Relaxed structures from a DFT study of SiH2Cl2 adsorbed on hydroxylated hexagonal La2O3(0001), with 10.0 OH per nm²

They can include metastable forms and reference structures, such as a clean host or a free molecule. Learned potentials proposed many of the starting structures, and made any amorphous part.

A slab (Cl2H14La36O60Si), relaxed in r2SCAN+rVV10 with the first 45 atoms held:
113
Lattice="11.7859 0 0 -5.893 10.2069 0 0 0 33" pbc="T T F"
O 1.963 1.134 5
O 5.891 1.134 5
O 9.82 1.134 5
O -0.001 4.536 5
O 3.927 4.536 5
O 7.856 4.536 5
O -1.966 7.938 5
O 1.963 7.938 5
O 5.891 7.938 5
La -0.001 2.267 5.603
La 3.928 2.267 5.603
La 7.856 2.267 5.603
La -1.965 5.67 5.603
La 1.963 5.67 5.603
La 5.892 5.67 5.603
La -3.93 9.072 5.603
La -0.001 9.072 5.603
La 3.928 9.072 5.603
O 3.926 0 7.106
O 7.855 0 7.106
O 11.784 0 7.106
O 1.962 3.402 7.106
O 5.891 3.402 7.106
O 9.82 3.402 7.106
O -0.002 6.805 7.106
O 3.926 6.805 7.106
O 7.855 6.805 7.106
La 1.96 1.131 8.585
La 5.888 1.131 8.585
La 9.817 1.131 8.585
La -0.005 4.533 8.585
La 3.924 4.533 8.585
La 7.853 4.533 8.585
La -1.969 7.936 8.585
La 1.96 7.936 8.585
La 5.888 7.936 8.585
O -0.004 2.265 9.241
O 3.924 2.265 9.241
O 7.853 2.265 9.241
O -1.968 5.668 9.241
O 1.96 5.668 9.241
O 5.889 5.668 9.241
O -3.933 9.07 9.241
O -0.004 9.07 9.241
O 3.924 9.07 9.241
O 5.893 7.935 10.947
O 5.867 1.038 11.002
O 1.899 1.174 11.031
O 9.881 1.193 11.019
O 3.96 4.569 11.099
O 7.779 4.576 11.078
O -1.895 7.873 11.165
O 1.942 7.887 11.152
O 0.009 4.562 11.27
La 3.907 2.222 11.677
La 7.84 2.216 11.679
La 5.876 5.782 11.723
La -3.972 9.094 11.7
La 0.025 9.075 11.688
La 3.999 9.131 11.714
La -0.016 2.238 11.8
La -2.055 5.61 11.761
La 2.045 5.63 11.806
O 5.83 2.711 13.222
O -5.739 9.943 13.163
O 8.148 0.202 13.324
O 2.508 3.203 13.347
O 9.191 3.276 13.296
O -4.019 7.132 13.269
O 4.06 7.314 13.278
O 3.614 0.067 13.414
H 5.86 3.593 13.671
O 0.069 8.617 14.071
O 5.815 5.173 14.181
O -1.601 5.878 14.191
O -0.11 2.405 14.348
O 1.751 5.808 14.267
La 1.879 1.28 14.687
La 5.916 7.779 14.741
La -2.139 8.061 14.719
La 5.867 0.755 14.836
La 8.052 4.72 14.787
La 2.249 8.069 14.811
La 9.577 1.406 14.859
La 3.692 4.533 14.951
La -0.012 4.553 15.232
O 7.202 2.625 15.668
O 4.5 9.479 15.745
O 4.083 2.09 15.768
O -4.077 9.384 15.83
O 7.751 0.002 16.16
O 4.029 6.643 16.154
O 7.917 6.673 16.229
O 9.729 3.475 16.266
O 1.891 3.464 16.415
H 7.486 2.43 16.567
O -0.983 9.26 16.598
H 4.181 9.318 16.644
H 3.762 2.215 16.667
H -4.068 8.993 16.708
H 0.017 8.279 16.847
O 0.759 7.505 16.876
H 3.963 6.9 17.082
H 1.881 9.94 17.087
H -1.968 3.672 17.205
H -3.751 6.599 17.18
H 1.645 3.577 17.341
H -1.406 9.561 17.406
Cl -0.438 5.181 18.213
H 2.2 5.856 18.344
Si 1.239 6.967 18.35
Cl 2.906 8.475 18.679
H 0.507 7.415 19.541

A slab (Cl2H14La36O60Si), relaxed in r2SCAN+rVV10 with the first 45 atoms held:
113
Lattice="11.7859 0 0 -5.893 10.2069 0 0 0 33" pbc="T T F"
O 1.963 1.134 5
O 5.891 1.134 5
O 9.82 1.134 5
O -0.001 4.536 5
O 3.927 4.536 5
O 7.856 4.536 5
O -1.966 7.938 5
O 1.963 7.938 5
O 5.891 7.938 5
La -0.001 2.267 5.603
La 3.928 2.267 5.603
La 7.856 2.267 5.603
La -1.965 5.67 5.603
La 1.963 5.67 5.603
La 5.892 5.67 5.603
La -3.93 9.072 5.603
La -0.001 9.072 5.603
La 3.928 9.072 5.603
O 3.926 0 7.106
O 7.855 0 7.106
O 11.784 0 7.106
O 1.962 3.402 7.106
O 5.891 3.402 7.106
O 9.82 3.402 7.106
O -0.002 6.805 7.106
O 3.926 6.805 7.106
O 7.855 6.805 7.106
La 1.96 1.131 8.585
La 5.888 1.131 8.585
La 9.817 1.131 8.585
La -0.005 4.533 8.585
La 3.924 4.533 8.585
La 7.853 4.533 8.585
La -1.969 7.936 8.585
La 1.96 7.936 8.585
La 5.888 7.936 8.585
O -0.004 2.265 9.241
O 3.924 2.265 9.241
O 7.853 2.265 9.241
O -1.968 5.668 9.241
O 1.96 5.668 9.241
O 5.889 5.668 9.241
O -3.933 9.07 9.241
O -0.004 9.07 9.241
O 3.924 9.07 9.241
O 5.886 7.931 10.934
O 5.87 1.044 11.013
O 1.92 1.167 11.035
O 9.871 1.186 11.017
O 3.959 4.556 11.083
O 7.777 4.562 11.07
O -1.891 7.882 11.123
O 1.929 7.91 11.137
O 0.007 4.58 11.421
La 3.909 2.235 11.689
La 7.85 2.227 11.687
La 5.878 5.78 11.722
La -3.958 9.068 11.711
La 0.006 9.075 11.692
La 4.001 9.121 11.706
La -0.007 2.215 11.77
La -2.097 5.648 11.782
La 2.079 5.662 11.81
O 5.86 2.704 13.226
O -4.028 7.072 13.199
O 3.997 7.295 13.235
O 6.072 9.829 13.154
O 9.223 3.321 13.326
O 8.133 0.227 13.379
O 2.477 3.24 13.368
O 3.629 0.073 13.465
H 5.817 3.604 13.656
O 5.749 5.128 14.147
O 0.042 8.605 14.088
O -0.141 2.236 14.231
O -1.674 5.928 14.232
O 1.719 5.843 14.275
La 1.904 1.262 14.72
La 5.903 7.821 14.689
La 5.886 0.769 14.811
La 7.997 4.739 14.801
La 2.224 8.072 14.816
La 9.541 1.427 14.913
La -0.047 4.435 14.881
La -2.114 8.061 14.889
La 3.643 4.568 15.008
O 7.284 2.598 15.732
O 4.121 2.17 15.781
O 4.599 9.579 15.759
O -4.015 9.4 15.911
O 7.529 6.646 16.144
O 4.01 6.774 16.071
O 1.917 10.139 16.229
O 1.68 3.368 16.267
O -1.922 3.592 16.282
H 4.202 9.372 16.612
O -0.861 9.465 16.604
H 3.972 2.106 16.73
H 7.471 2.422 16.66
H -4.176 9.05 16.792
H 3.876 6.732 17.026
H 7.857 6.697 17.049
H 0.103 8.307 16.952
O 0.804 7.551 17.056
H 1.567 9.949 17.103
H 1.76 3.521 17.214
H -1.96 3.83 17.213
H -1.432 9.577 17.37
H 0.058 5.078 17.636
Cl -1.911 6.878 17.98
Si 0.457 6.396 18.178
Cl 2.53 5.641 18.538
H 0.289 6.772 19.586

A slab (Cl2H14La36O60Si), relaxed in r2SCAN+rVV10 with the first 45 atoms held:
113
Lattice="11.7859 0 0 -5.893 10.2069 0 0 0 33" pbc="T T F"
O 1.963 1.134 5
O 5.891 1.134 5
O 9.82 1.134 5
O -0.001 4.536 5
O 3.927 4.536 5
O 7.856 4.536 5
O -1.966 7.938 5
O 1.963 7.938 5
O 5.891 7.938 5
La -0.001 2.267 5.603
La 3.928 2.267 5.603
La 7.856 2.267 5.603
La -1.965 5.67 5.603
La 1.963 5.67 5.603
La 5.892 5.67 5.603
La -3.93 9.072 5.603
La -0.001 9.072 5.603
La 3.928 9.072 5.603
O 3.926 0 7.106
O 7.855 0 7.106
O 11.784 0 7.106
O 1.962 3.402 7.106
O 5.891 3.402 7.106
O 9.82 3.402 7.106
O -0.002 6.805 7.106
O 3.926 6.805 7.106
O 7.855 6.805 7.106
La 1.96 1.131 8.585
La 5.888 1.131 8.585
La 9.817 1.131 8.585
La -0.005 4.533 8.585
La 3.924 4.533 8.585
La 7.853 4.533 8.585
La -1.969 7.936 8.585
La 1.96 7.936 8.585
La 5.888 7.936 8.585
O -0.004 2.265 9.241
O 3.924 2.265 9.241
O 7.853 2.265 9.241
O -1.968 5.668 9.241
O 1.96 5.668 9.241
O 5.889 5.668 9.241
O -3.933 9.07 9.241
O -0.004 9.07 9.241
O 3.924 9.07 9.241
O 5.887 7.931 10.945
O 5.881 1.033 11.005
O 1.916 1.186 11.013
O 9.859 1.192 11.014
O 3.968 4.578 11.092
O 7.781 4.573 11.067
O -1.891 7.871 11.184
O 1.928 7.886 11.169
O 0.006 4.562 11.275
La 3.919 2.224 11.665
La 7.841 2.228 11.68
La 5.884 5.781 11.723
La -3.988 9.114 11.685
La 0.016 9.073 11.696
La 4.004 9.134 11.721
La -0.019 2.208 11.8
La -2.056 5.598 11.767
La 2.042 5.62 11.809
O -5.792 10.036 13.025
O 5.836 2.725 13.222
O -4.014 7.151 13.237
O 2.517 3.243 13.307
O 9.171 3.28 13.327
O 4.053 7.294 13.293
O 3.674 0.092 13.37
O 8.11 0.222 13.374
H 5.892 3.605 13.675
O 5.844 5.175 14.194
O -1.615 5.88 14.197
O 0.05 8.61 14.15
O 1.745 5.827 14.301
O -0.117 2.416 14.357
La -2.193 8.057 14.648
La 1.907 1.33 14.682
La 5.911 0.762 14.78
La 5.923 7.745 14.764
La 2.255 8.074 14.829
La 9.578 1.451 14.879
La 3.702 4.533 14.921
La 8.065 4.74 14.867
La -0.001 4.544 15.25
O -4.104 9.358 15.59
O 7.273 2.591 15.671
O 4.49 9.48 15.677
O 4.153 2.046 15.751
O 3.979 6.646 16.201
O 7.785 6.67 16.2
O 1.866 10.166 16.222
O 1.955 3.358 16.278
O -2.019 3.54 16.343
H 7.481 2.423 16.596
H -4.022 9.262 16.573
H 4.215 9.381 16.595
H 3.833 2.169 16.652
O -0.943 9.371 16.909
H -1.485 6.918 16.981
H -3.885 7.096 17.063
O 0.974 7.579 17.116
H 1.647 9.974 17.138
H 1.681 3.531 17.192
H 4.035 6.709 17.159
H -1.84 3.705 17.277
H -1.782 9.643 17.388
H 1.189 6.698 17.504
Si -0.578 7.9 17.634
Cl 0.252 4.939 18.225
Cl -3.404 9.056 18.452
H -0.642 7.952 19.095

A slab (Cl2H14La36O60Si), relaxed in r2SCAN+rVV10 with the first 45 atoms held:
113
Lattice="11.7859 0 0 -5.893 10.2069 0 0 0 33" pbc="T T F"
O 1.963 1.134 5
O 5.891 1.134 5
O 9.82 1.134 5
O -0.001 4.536 5
O 3.927 4.536 5
O 7.856 4.536 5
O -1.966 7.938 5
O 1.963 7.938 5
O 5.891 7.938 5
La -0.001 2.267 5.603
La 3.928 2.267 5.603
La 7.856 2.267 5.603
La -1.965 5.67 5.603
La 1.963 5.67 5.603
La 5.892 5.67 5.603
La -3.93 9.072 5.603
La -0.001 9.072 5.603
La 3.928 9.072 5.603
O 3.926 0 7.106
O 7.855 0 7.106
O 11.784 0 7.106
O 1.962 3.402 7.106
O 5.891 3.402 7.106
O 9.82 3.402 7.106
O -0.002 6.805 7.106
O 3.926 6.805 7.106
O 7.855 6.805 7.106
La 1.96 1.131 8.585
La 5.888 1.131 8.585
La 9.817 1.131 8.585
La -0.005 4.533 8.585
La 3.924 4.533 8.585
La 7.853 4.533 8.585
La -1.969 7.936 8.585
La 1.96 7.936 8.585
La 5.888 7.936 8.585
O -0.004 2.265 9.241
O 3.924 2.265 9.241
O 7.853 2.265 9.241
O -1.968 5.668 9.241
O 1.96 5.668 9.241
O 5.889 5.668 9.241
O -3.933 9.07 9.241
O -0.004 9.07 9.241
O 3.924 9.07 9.241
O 5.888 1.038 11.045
O 1.911 1.172 11.026
O 9.867 1.172 11.026
O 5.888 7.928 10.958
O 3.99 4.576 11.078
O 7.788 4.576 11.077
O -1.925 7.898 11.143
O 1.916 7.898 11.143
O -0.004 4.555 11.261
La 3.9 2.233 11.671
La 7.876 2.233 11.671
La -2.052 5.623 11.742
La 2.043 5.623 11.742
La 5.889 5.78 11.722
La -4.004 9.112 11.749
La -0.004 9.059 11.666
La 3.995 9.112 11.75
La -0.004 2.202 11.833
O 5.889 9.994 13.057
O 5.888 2.852 13.175
O 2.507 3.253 13.298
O 9.269 3.253 13.298
O -4.046 7.233 13.316
O 4.038 7.232 13.316
O 3.699 0.262 13.477
O 8.078 0.262 13.477
H 5.889 3.723 13.663
O -1.704 5.886 14.113
O 1.695 5.885 14.113
O -0.004 8.73 14.087
O 5.889 5.21 14.242
O -0.005 2.383 14.392
La 5.888 0.864 14.603
La 3.692 4.651 14.843
La 8.085 4.651 14.844
La 5.888 7.747 14.765
La 2.031 1.433 14.858
La 9.745 1.433 14.859
La -2.092 7.993 14.892
La 2.083 7.992 14.893
La -0.004 4.66 15.148
O -4.164 9.335 15.634
O 4.154 9.335 15.632
O 4.293 2.363 15.709
O 7.483 2.363 15.71
O 3.882 6.614 16.248
O 7.896 6.615 16.249
O -1.921 3.756 16.33
O 1.913 3.756 16.33
O -0.004 6.977 16.286
H -4.178 9.447 16.596
H 4.17 9.446 16.594
H 4.083 2.278 16.65
H 7.691 2.28 16.651
O -1.297 9.719 16.848
O 1.288 9.718 16.85
H 3.823 0.045 17.239
H 7.953 0.044 17.241
H 2.016 3.318 17.184
H 9.761 3.317 17.184
H 3.856 6.65 17.208
H 7.922 6.652 17.209
H -0.004 6.857 17.241
Cl 2.393 1.078 17.941
Cl 9.385 1.077 17.941
Si -0.005 9.61 17.878
H -0.009 8.358 18.659
H 5.888 0.575 18.778
